Relaxed structures from a DFT study of the aqueous oxidation of the Ge-Si bond of Ge(OSiH3)(SiH3)2-SiH3 (a cluster model of SiGe under its native oxide) by peracetic acid; 3 further explicit waters

They can include metastable forms and fragments. Learned potentials proposed many of the starting structures.

The reactants' complex (2 C, 1 Ge, 22 H, 7 O and 4 Si atoms, singlet), relaxed in B3LYP-D4 in a continuum of water:
36
pbc="F F F"
Si -0.7 0.505 -1.955
O 0.319 0.365 -0.665
Ge 1.575 1.551 0.028
Si 3.525 1.109 -1.304
Si 0.702 3.771 -0.286
Si 1.872 0.945 2.332
O -0.927 -2.349 1.896
O -1.104 -0.968 2.219
C -2.032 -0.35 1.457
C -2.19 1.08 1.873
O -2.631 -0.894 0.551
O -0.197 -3.855 -1.787
O -2.643 -3.426 -0.649
O 0.926 -2.211 0.095
H -1.809 1.442 -1.644
H 0.032 1.029 -3.137
H -1.24 -0.838 -2.263
H 3.945 -0.303 -1.112
H 4.629 2.013 -0.892
H 3.21 1.334 -2.737
H 0.336 3.969 -1.711
H -0.497 3.983 0.563
H 1.761 4.739 0.095
H 3.112 1.627 2.787
H 2.044 -0.522 2.459
H 0.734 1.402 3.164
H -0.175 -2.317 1.201
H -1.816 1.256 2.888
H -3.249 1.357 1.791
H -1.614 1.701 1.17
H -0.178 -3.446 -2.665
H -2.582 -2.569 -0.171
H -1.122 -3.715 -1.459
H -3.377 -3.313 -1.271
H 0.598 -2.803 -0.627
H 0.763 -1.296 -0.232

The products' complex (2 C, 1 Ge, 22 H, 7 O and 4 Si atoms, singlet), relaxed in B3LYP-D4 in a continuum of water:
36
pbc="F F F"
Si 0.958 -0.365 4.044
O 0.438 0.525 2.775
Ge 0.15 0.335 0.983
Si -2.171 -0.092 0.63
Si 2.052 -0.67 -0.061
Si 0.854 3.359 1.636
O 0.349 2.164 0.613
O -0.299 0.4 -1.866
C -0.28 1.453 -2.508
C -0.519 1.534 -3.984
O -0.049 2.611 -1.923
O -0.765 -2.133 -2.788
O -0.091 -2.351 1.656
O -0.705 -3.776 -0.593
H -0.084 -1.317 4.509
H 1.266 0.572 5.154
H 2.186 -1.134 3.716
H -2.808 1.123 0.063
H -2.797 -0.398 1.942
H -2.369 -1.234 -0.289
H 2.722 0.352 -0.904
H 1.645 -1.822 -0.895
H 3 -1.129 0.985
H 2.187 3.058 2.216
H 0.954 4.595 0.82
H -0.113 3.591 2.737
H 0.104 2.475 -0.929
H -1.418 2.144 -4.169
H -0.651 0.533 -4.409
H 0.329 2.045 -4.465
H -1.646 -2.143 -3.192
H -0.622 -1.196 -2.512
H -0.322 -2.887 0.856
H -0.742 -2.605 2.326
H -0.725 -3.184 -1.388
H -0.02 -4.433 -0.787

An intermediate (2 C, 1 Ge, 22 H, 7 O and 4 Si atoms, singlet), relaxed in B3LYP-D4 in a continuum of water:
36
pbc="F F F"
Si 1.821 0.192 -2.743
O 0.888 0.597 -1.438
Ge 1.459 1.319 0.223
Si 3.707 0.495 0.515
Si 1.473 3.67 -0.28
Si 0.169 0.856 2.212
O -0.713 -0.432 1.109
O -1.785 -1.092 1.84
C -2.992 -0.834 1.34
C -4.08 -1.467 2.153
O -3.184 -0.161 0.335
O -1.169 -2.425 -2.228
O -1.593 0.02 -1.734
O 0.487 -2.557 -0.107
H 2.793 -0.866 -2.368
H 0.916 -0.308 -3.803
H 2.576 1.372 -3.235
H 3.701 -0.99 0.568
H 4.228 1.02 1.805
H 4.62 0.927 -0.577
H 2.203 4.437 0.762
H 2.136 3.899 -1.591
H 0.08 4.184 -0.362
H 1.077 1.965 2.816
H 0.565 -0.206 3.182
H -1.128 1.532 2.498
H 0.129 -1.761 0.362
H -4.688 -2.1 1.491
H -4.726 -0.664 2.543
H -3.681 -2.06 2.985
H -1.925 -3.014 -2.074
H -1.507 -0.988 -1.983
H -0.63 0.321 -1.559
H -2.095 0.038 -0.859
H -0.536 -2.591 -1.475
H 1.403 -2.329 -0.327

A reactant or product on its own (1 Ge, 12 H, 2 O and 4 Si atoms, singlet), relaxed in B3LYP-D4 in a continuum of water:
19
pbc="F F F"
Si -0.005 -1.655 -2.049
O -0.3 -0.248 -1.256
Ge 0.333 0.657 0.19
Si 0.072 2.978 -0.361
Si 2.351 -0.391 0.98
O -0.933 0.296 1.449
Si -2.214 -0.737 1.462
H -1.198 -2.535 -1.968
H 0.291 -1.371 -3.475
H 1.157 -2.356 -1.442
H 1.013 3.329 -1.453
H 0.357 3.797 0.842
H -1.33 3.18 -0.801
H 2.025 -1.772 1.409
H 2.853 0.398 2.132
H 3.362 -0.408 -0.105
H -2.766 -0.748 2.838
H -3.272 -0.299 0.516
H -1.796 -2.114 1.091
